Relaxed structures: amorphous B67H33 at 1.620 g/cm³

A learned potential made each cell by melting and quenching, and DFT then relaxed it at 0 K.

A cell of the glass, at a fixed density (B87H43), relaxed in r2SCAN+rVV10:
130
Lattice="10.028 0 0 0 10.028 0 0 0 10.028" pbc="T T T"
B 6.421 2.205 0.306
H 0.131 2.908 0.3
B 4.666 5.437 0.316
B 9.375 0.196 0.351
B 1.13 0.307 0.419
H 8.702 1.139 0.545
H 1.745 1.3 0.608
H 5.18 7.913 0.68
H 3.847 2.066 0.783
B 7.588 4.845 0.798
B 8.866 8.566 0.882
B 1.797 8.76 0.885
B 6.015 5.108 1.19
B 0.221 3.488 1.318
B 0.434 7.736 1.279
H 6.769 1.972 1.404
B 3.315 4.801 1.437
B 0.246 5.344 1.477
H 2.795 8.634 1.504
B 3.511 3.001 1.624
B 5.729 7.902 1.712
B 0.268 9.446 1.661
B 1.86 3.851 1.841
B 8.826 4.44 1.81
B 7.526 8.141 1.887
H 6.266 0.361 1.956
H 5.895 4.126 2.134
B 6.68 6.52 2.17
H 8.467 1.968 2.353
B 4.634 4.079 2.356
B 6.34 9.333 2.467
B 9.141 2.883 2.622
B 0.802 6.561 2.566
B 2.153 5.386 2.701
B 0.782 2.762 2.8
H 1.564 1.596 2.881
B 9.198 5.738 2.894
B 2.487 2.524 2.954
B 3.906 5.55 2.982
B 5.067 6.798 2.992
H 3.842 9.099 3.008
B 4.887 8.558 3.097
B 4.188 2.6 3.264
B 7.966 7.128 3.315
H 4.902 1.666 3.395
B 0.262 9.542 3.385
B 8.559 4.179 3.528
B 7.698 8.876 3.505
H 8.682 1.128 3.731
B 1.664 3.944 3.682
B 1.08 7.618 3.754
B 6.511 6.408 3.96
B 4.386 4.166 4.068
B 9.666 6.732 4.103
B 8.732 0.041 4.167
B 0.008 3.408 4.19
B 6.094 9.165 4.186
B 2.884 5.007 4.312
B 3.022 3.189 4.487
B 5.329 7.608 4.515
B 1.527 8.967 4.523
B 9.343 5.101 4.649
H 6.506 5.338 4.66
H 5.927 0.127 4.814
H 5.277 4.239 4.808
B 7.081 7.801 4.774
H 2.614 9.387 4.757
B 7.623 4.635 4.867
B 0.092 9.561 5.129
H 7.952 0.305 5.206
H 0.01 2.716 5.161
H 2.698 5.754 5.199
B 0.383 7.851 5.308
H 4.582 7.411 5.413
H 2.826 2.605 5.501
H 7.227 3.694 5.495
H 0.305 0.47 5.975
B 8.912 0.252 6.131
B 8.561 5.382 6.082
H 4.388 3.927 6.439
B 7.514 7.818 6.443
B 9.192 8.405 6.424
H 6.695 2.031 6.491
H 5.574 9.454 6.528
H 8.847 1.337 6.629
H 1.823 5.123 6.578
H 5.477 6.487 7.025
B 0.429 7.31 6.975
B 6.382 8.917 7.188
B 9.531 5.773 7.344
B 4.773 3.439 7.428
B 1.25 5.779 7.362
B 8.049 9.214 7.381
H 4.199 0.751 7.536
B 6.227 2.377 7.527
B 7.856 6.218 7.458
H 2.92 7.757 7.465
B 6.303 7.157 7.565
H 6.878 5.002 7.715
B 1.899 7.342 7.896
B 4.664 1.727 8.021
H 0.339 1.011 8.103
B 6.214 4.04 8.189
B 0.417 8.423 8.393
B 3.641 2.892 8.647
B 0.367 4.963 8.61
H 0.407 3.79 8.681
B 5.817 8.311 8.68
H 2.837 9.565 8.692
B 6.877 9.698 8.651
H 2.461 2.832 8.752
H 8.444 2.906 8.835
B 0.333 0.116 8.881
B 6.365 1.28 8.941
B 7.263 2.818 8.918
B 4.628 4.192 9.038
B 1.852 5.964 9.025
B 8.95 6.031 8.991
H 4.699 8.512 9.017
B 8.906 9.107 9.094
B 1.83 9.278 9.227
H 6.677 8.772 9.588
B 3.296 5.38 9.663
H 7.934 5.489 9.703
B 9.524 7.536 9.677
B 1.307 7.553 9.679
B 4.762 2.47 9.839
B 6.233 3.826 9.92
H 4.125 6.501 9.881
B 0.352 5.988 9.991

A cell of the glass, at a fixed density (B87H43), relaxed in r2SCAN+rVV10:
130
Lattice="10.028 0 0 0 10.028 0 0 0 10.028" pbc="T T T"
H 4.361 3.978 0.075
B 7.03 2.578 0.151
B 8.811 2.551 0.153
B 4.65 7.691 0.315
B 5.369 9.252 0.338
H 8.09 0.176 0.417
B 2.833 7.846 0.371
B 4.039 0.587 0.601
H 5.271 6.789 0.769
H 6.439 9.268 0.833
H 2.206 7.015 0.937
B 2.606 9.737 1.063
H 9.392 2.588 1.19
B 4.534 3.483 1.263
H 6.236 5.303 1.315
B 3.972 8.776 1.395
H 8.568 6.655 1.515
B 6.062 2.789 1.552
B 4.478 1.839 1.668
H 2.952 5.363 1.663
H 1.991 0.068 2.01
B 5.658 4.569 2.043
H 7.976 9.444 2.123
B 3.735 4.661 2.203
H 2.131 2.694 2.264
H 6.433 0.464 2.402
B 3.284 2.941 2.43
H 0.59 8.867 2.367
H 4.172 8.599 2.555
B 5.853 1.456 2.658
H 1.326 6.365 2.722
B 8.698 6.899 2.673
H 6.093 7.583 2.985
B 8.263 8.739 3.022
H 9.462 4.353 3.117
B 9.948 8.278 3.142
H 7.951 2.734 3.21
B 6.776 2.898 3.246
B 4.195 1.59 3.393
B 4.788 5.398 3.368
H 4.607 6.558 3.395
B 0.371 6.67 3.358
B 7.155 7.509 3.494
B 9.272 5.401 3.645
H 3.463 0.713 3.726
B 6.353 4.688 3.718
B 3.602 4.152 3.815
B 7.56 5.879 3.916
B 5.671 1.719 4.346
H 9.724 0.341 4.446
B 9.276 9.278 4.386
H 2.523 4.455 4.495
B 7.554 9.041 4.555
H 9.48 2.51 4.748
B 4.429 2.868 4.81
B 6.17 3.329 4.847
B 0.385 7.821 4.809
B 5.011 4.588 4.909
B 0.197 6.005 4.956
H 3.93 7.709 5.03
B 6.684 0.357 5.217
B 8.626 5.437 5.243
B 7.447 6.983 5.297
H 1.375 8.217 5.342
H 1.057 5.371 5.439
B 3.366 4.134 5.564
H 2.601 1.587 5.808
B 8.916 2.536 5.79
B 8.564 8.441 5.813
B 9.165 6.912 6.005
B 7.184 3.08 6.136
B 4.32 7.563 6.149
B 6.565 8.805 6.116
B 3.357 2.451 6.151
B 5.473 0.484 6.295
B 7.679 1.385 6.289
B 8.494 4.156 6.3
B 6.059 7.064 6.345
B 4.745 5.616 6.42
H 0.107 0.615 6.637
H 2.163 6.146 6.752
H 1.089 3.404 6.872
B 2.984 5.32 6.907
B 9.329 1.399 6.988
B 2.419 3.62 6.968
H 1.761 0.105 7.245
B 4.561 1.559 7.156
B 9.788 3.141 7.215
B 6.412 1.926 7.321
B 9.281 8.046 7.375
B 7.863 9.067 7.469
B 7.301 4.277 7.55
B 8.786 6.406 7.638
B 3.766 8.32 7.573
H 0.291 8.526 7.59
B 4.222 9.924 7.604
B 6.942 6.401 7.749
B 6.448 8.09 7.81
B 5.778 5.076 7.94
B 7.95 0.746 7.965
B 3.594 2.717 7.963
B 8.959 4.517 7.977
B 2.491 9.775 8.104
B 4.152 5.609 8.182
H 9.622 5.63 8.274
H 1.512 7.207 8.265
B 2.986 4.339 8.414
B 3.67 1.096 8.636
B 6.314 3.235 8.636
B 8.024 7.631 8.55
B 2.343 7.951 8.663
B 5.155 8.522 8.744
B 9.414 1.624 8.793
B 4.661 3.949 8.831
H 6.256 6.024 8.813
B 3.908 7.205 8.83
H 0.337 0.975 8.991
B 6.491 1.413 8.969
B 9.696 3.43 9.021
B 5.174 0.407 9.227
B 7.953 3.978 9.38
H 2.287 4.5 9.355
H 0.652 3.854 9.517
B 1.718 9.149 9.643
B 7.993 1.121 9.747
H 8.096 7.683 9.734
B 2.406 0.741 9.787
H 0.538 9.048 9.782
H 1.756 1.709 9.996
H 7.775 4.974 10.008

A cell of the glass, at a fixed density (B86H42), relaxed in r2SCAN+rVV10:
128
Lattice="9.9877 0 0 0 9.9877 0 0 0 9.9877" pbc="T T T"
B 8.668 1.131 0.035
B 5.595 0.17 0.052
B 5.511 2.006 0.308
H 8.493 2.515 0.294
B 0.924 7.147 0.298
B 5.924 8.315 0.397
B 7.812 8.318 0.629
B 3.412 3.51 0.705
H 0.203 6.321 0.713
B 2.642 6.775 0.723
B 1.929 9.731 0.694
B 3.323 8.692 0.769
B 0.488 8.733 0.911
B 1.74 3.728 1.009
B 5.93 5.448 0.967
H 2.24 0.961 1.236
B 8.191 0.07 1.264
B 4.78 9.359 1.416
B 5.518 0.946 1.609
B 2.858 5.206 1.616
B 7.565 5.591 1.596
B 6.55 7.106 1.582
B 1.9 8.113 1.608
B 4.59 2.64 1.707
B 4.706 4.42 1.658
B 2.515 2.284 1.775
B 9.1 8.655 1.799
B 8.195 7.175 1.946
H 9.855 2.424 2.165
H 0.144 5.369 2.191
B 1.08 4.673 2.339
B 0.899 2.973 2.369
B 5.377 8.023 2.381
B 7.128 0.739 2.63
H 7.576 4.976 2.626
B 5.82 9.678 2.735
H 1.816 8.005 2.787
H 4.418 7.547 2.885
B 8.692 9.893 2.941
H 7.22 1.848 3.06
B 3.962 5.041 3.118
B 3.712 2.155 3.175
B 4.832 3.522 3.156
B 6.94 7.552 3.243
H 9.52 0.607 3.415
B 8.543 8.183 3.402
B 2.046 2.282 3.49
B 2.319 5.2 3.452
H 4.063 1.169 3.719
H 4.574 5.9 3.651
H 5.832 3.416 3.796
B 1.287 3.826 3.824
B 7.228 9.321 3.797
H 6.625 6.725 4.029
H 1.699 1.316 4.082
B 3.17 3.69 4.115
H 2.111 6.182 4.089
H 9.228 7.793 4.292
H 3.144 9.141 4.327
H 0.549 3.918 4.756
H 7.758 4.636 4.874
H 5.516 0.672 4.99
H 7.165 9.497 4.959
H 3.443 3.711 5.283
H 5.691 7.86 5.347
H 5.072 5.671 5.41
H 7.445 2.059 5.546
B 3.365 9.188 5.496
H 3.066 1.886 5.722
H 3.47 6.505 5.82
B 4.947 0.179 5.897
H 1.123 7.756 5.904
H 1.073 0.628 5.988
B 7.386 4.617 6.003
H 7.454 7.193 6.079
B 4.974 8.459 6.056
H 8.999 0.568 6.155
B 3.426 0.915 6.277
B 3.571 7.56 6.347
B 7.161 2.804 6.419
B 5.845 3.809 6.42
B 5.756 5.424 6.35
B 2.032 8.283 6.445
B 1.967 0.07 6.514
B 7.229 6.23 6.717
H 9.601 5.726 6.795
H 9.281 7.712 6.777
H 9.496 3.107 7.049
B 8.568 5.334 7.232
B 8.867 0.154 7.253
B 4.786 1.089 7.339
B 5.715 9.437 7.35
B 5.667 2.556 7.499
B 8.481 3.56 7.463
B 8.977 8.461 7.626
B 5.059 4.474 7.804
B 5.817 6.305 7.822
B 4.713 7.845 7.755
H 3.876 4.491 7.879
B 2.753 7.748 7.894
B 7.417 9.321 7.874
B 3.096 0.779 8.015
B 7.274 2.359 8.046
B 1.779 9.104 7.981
B 0.223 9.565 8.171
H 0.33 2.075 8.438
B 7.925 0.907 8.472
H 1.795 5.63 8.459
B 7.587 6.206 8.513
B 9.686 1.095 8.637
H 2.537 1.665 8.578
B 4.577 0.082 8.708
B 8.752 4.748 8.822
B 2.055 6.65 9.02
B 8.098 7.828 8.982
B 6.152 3.112 9.17
B 5.928 5.432 9.214
B 9.941 8.217 9.229
B 3.006 9.331 9.163
B 7.885 3.331 9.323
H 9.831 4.881 9.268
B 5.259 7.117 9.3
B 3.611 7.567 9.34
H 3.502 3.425 9.519
B 7.256 9.749 9.657
B 0.282 0.071 9.853
H 1.192 3.709 9.948
B 7.361 4.912 9.949

A cell of the glass, at a fixed density (B87H43), relaxed in r2SCAN+rVV10:
130
Lattice="10.028 0 0 0 10.028 0 0 0 10.028" pbc="T T T"
B 2.546 6.203 0.04
H 2.71 3.187 0.14
B 7.621 2.25 0.183
B 3.756 2.651 0.164
H 7.379 6.689 0.151
B 0.521 8.342 0.294
H 2.887 0.323 0.393
H 3.624 5.935 0.45
H 2.95 8.563 0.398
B 3.878 0.953 0.453
H 8.735 1.958 0.466
B 6.755 0.66 0.604
B 1.427 5.076 0.666
H 7.615 9.896 0.8
B 9.711 5.464 0.853
H 5.614 7.633 0.867
H 0.324 9.375 0.859
B 5.072 3.585 0.999
B 6.842 3.671 0.983
B 9.427 7.233 0.986
B 1.134 6.768 1.191
B 5.253 0.572 1.48
H 1.847 4.337 1.48
B 4.356 2.116 1.729
B 6.252 2.123 1.727
H 1.806 0.912 1.842
H 7.33 4.319 1.841
H 9.289 4.943 1.834
H 8.846 7.634 1.934
B 5.476 7.784 2.033
H 2.895 8.136 2.143
H 0.481 3.297 2.342
B 4.418 4.299 2.419
H 1.382 6.849 2.352
H 8.917 0.798 2.497
H 3.98 5.653 2.454
H 3.17 3.997 2.663
B 5.141 9.401 2.658
B 3.881 8.127 2.755
H 7.198 5.793 2.924
H 7.703 8.971 2.864
B 1.458 1.04 2.963
B 4.593 6.598 3.068
B 6.331 6.827 3.139
B 0.636 2.552 3.24
B 6.652 8.572 3.239
B 9.757 1.041 3.297
B 3.705 2.841 3.257
B 6.262 2.168 3.433
B 5.255 3.735 3.729
H 0.443 8.668 3.661
B 3.876 9.378 3.948
B 0.714 9.777 3.998
B 2.335 2.206 4.111
B 2.432 0.286 4.159
B 7.119 5.784 4.27
B 5.644 9.764 4.252
B 9.503 2.361 4.497
B 3.824 7.636 4.483
B 5.387 6.264 4.554
B 6.777 7.486 4.658
B 6.393 1.293 4.804
B 0.913 3.381 4.818
H 0.928 4.57 4.759
B 5.379 2.72 4.853
H 9.277 6.968 4.906
B 9.514 0.752 4.995
H 2.876 7.105 4.952
B 5.977 4.688 5.12
B 7.989 1.765 5.258
B 8.214 6.618 5.303
B 4.59 8.944 5.518
B 8.584 3.352 5.624
B 7.754 4.859 5.629
B 1.665 9.724 5.608
B 2.704 1.112 5.687
B 5.385 7.432 5.809
B 5.859 0.057 5.973
B 1.969 2.626 5.951
H 2.097 8.696 5.994
B 0.161 2.369 6.144
B 4.198 0.422 6.174
B 5.368 1.718 6.246
B 4.975 5.737 6.196
B 7.152 7.723 6.323
B 8.513 0.47 6.41
H 3.855 5.415 6.413
B 0.076 9.895 6.386
B 7.29 9.378 6.536
H 2.597 3.373 6.632
H 0.744 6.902 6.597
H 10.017 8.73 6.559
B 1.402 1.051 6.832
B 6.397 4.976 6.865
B 7.768 6.174 6.932
B 8.487 2.223 6.966
H 0.222 4.394 7.062
B 6.037 6.689 7.249
B 9.757 1.153 7.512
B 5.773 2.283 7.794
B 0.622 6.739 7.773
H 3.157 7.114 7.78
H 1.891 1.005 7.917
B 0.166 5.033 8.048
H 3.693 1.21 8.07
H 1.334 9.184 8.147
B 6.276 3.918 8.157
B 8.953 6.247 8.161
B 7.424 2.551 8.284
H 2.596 4.463 8.31
H 5.694 7.026 8.333
B 2.252 6.93 8.525
H 9.777 1.094 8.697
B 1.077 8.188 8.704
H 8.631 8.695 8.71
B 1.8 5.188 8.83
B 4.412 1.61 8.927
B 9.373 7.808 9.024
B 6.477 1.325 9.077
B 4.902 3.292 9.087
B 8.898 4.889 9.247
H 5.16 9.217 9.185
B 7.548 3.881 9.456
B 0.419 4.248 9.551
B 5.314 0.224 9.756
H 0.563 3.083 9.758
B 5.922 4.538 9.775
B 8.483 6.444 9.815
H 5.634 5.675 9.872
B 2.132 7.838 10.001

A cell of the glass, at a fixed density (B87H43), relaxed in r2SCAN+rVV10:
130
Lattice="10.028 0 0 0 10.028 0 0 0 10.028" pbc="T T T"
H 9.286 0.017 0.084
H 6.268 0.648 0.136
H 9.527 7.034 0.162
H 1.116 8.196 0.228
B 4.115 3.006 0.329
B 2.538 4.064 0.303
B 4.317 4.694 0.285
B 7.104 6.908 0.388
B 5.891 8.134 0.425
B 3.119 5.82 0.578
B 6.703 9.749 0.75
H 1.976 1.568 0.76
B 8.673 7.557 0.792
B 8.559 9.394 0.769
H 0.619 5.737 1.109
B 2.606 2.473 1.187
H 6.437 3.526 1.302
B 3.673 9.102 1.349
B 1.657 5.263 1.417
B 5.291 3.732 1.527
H 8.195 5.189 1.747
B 4.639 5.744 1.717
B 4.166 2.149 1.847
B 7.8 6.313 1.846
B 5.949 6.881 1.757
B 1.61 3.669 1.933
H 0.477 8.55 1.926
H 0.49 3.268 2.022
B 5.562 9.043 1.956
B 2.791 6.313 2.114
B 9.341 8.6 2.07
H 1.425 0.102 2.268
B 8.607 0.173 2.431
B 4.108 0.401 2.361
B 6.779 0.466 2.434
H 9.276 1.159 2.367
H 1.887 7.294 2.353
B 2.907 8.032 2.506
B 2.441 9.642 2.6
B 5.475 1.474 2.868
B 2.849 2.831 2.912
B 5.156 4.715 3.146
B 2.128 5.003 3.121
B 8.662 7.291 3.131
B 4.649 3.096 3.207
B 6.998 6.637 3.322
B 3.819 5.789 3.372
B 5.768 7.805 3.364
H 8.294 3.1 3.475
H 9.474 6.566 3.621
B 8.981 8.938 3.688
B 6.16 9.363 3.68
B 7.699 0.05 3.933
B 3.575 4.252 3.925
H 1.279 5.225 3.919
B 3.97 7.406 3.867
B 3.167 0.257 3.974
B 6.574 5.168 4.019
B 2.792 8.61 4.062
B 4.816 0.394 4.174
B 2.263 1.834 4.191
B 7.44 8.183 4.3
H 9.891 9.046 4.443
B 5.212 2.024 4.583
B 8.17 2.908 4.65
B 4.914 8.722 4.695
B 3.631 2.916 4.771
B 7.913 1.25 5.141
B 0.956 1.753 5.187
B 3.693 1.289 5.283
B 7.219 4.231 5.272
B 6.544 2.449 5.498
H 7.39 7.945 5.463
B 9.456 2.145 5.556
H 9.875 4.675 5.695
H 1.987 5.581 5.709
H 0.158 7.413 5.716
H 4.682 5.989 5.819
B 2.69 8.097 5.777
B 2.375 2.412 5.918
B 2.198 0.748 6.048
B 9.005 3.94 6.041
B 4.46 8.443 6.324
B 2.317 6.468 6.414
B 1.072 7.682 6.416
H 5.006 4.277 6.51
B 6.111 3.869 6.584
B 4.135 6.632 6.642
B 7.066 1.035 6.661
H 2.486 3.265 6.737
B 1.646 9.31 6.674
H 6.471 0.021 6.785
B 8.752 1.046 6.776
B 3.248 9.463 6.816
B 7.606 4.804 6.88
H 9.265 0.031 7.063
H 7.66 5.974 7.053
B 6.21 2.35 7.336
B 9.516 2.501 7.259
H 6.467 7.543 7.343
B 5.314 7.633 7.579
H 5.185 1.874 7.702
B 3.005 5.906 7.819
H 0.507 2.442 7.868
B 8.667 3.854 7.873
H 2.9 4.729 7.894
B 1.434 6.822 8.021
B 0.799 8.504 7.957
B 7.889 2.056 8.054
B 6.975 3.662 8.123
B 4.441 9.205 8.127
H 5.083 0.14 8.336
H 9.702 8.678 8.25
H 0.606 6.046 8.377
B 4.475 6.375 8.434
B 2.305 9.583 8.37
H 2.126 0.693 8.692
H 9.306 4.376 8.728
H 7.601 8.704 8.657
H 7.962 1.574 9.135
H 6.576 3.985 9.184
H 4.947 5.228 9.152
B 4.738 7.88 9.237
H 1.932 3.916 9.322
B 1.805 8.133 9.301
H 4.451 2.409 9.389
B 3.123 6.928 9.36
H 6.998 6.065 9.588
B 3.345 8.75 9.68
B 7.472 8.527 9.822
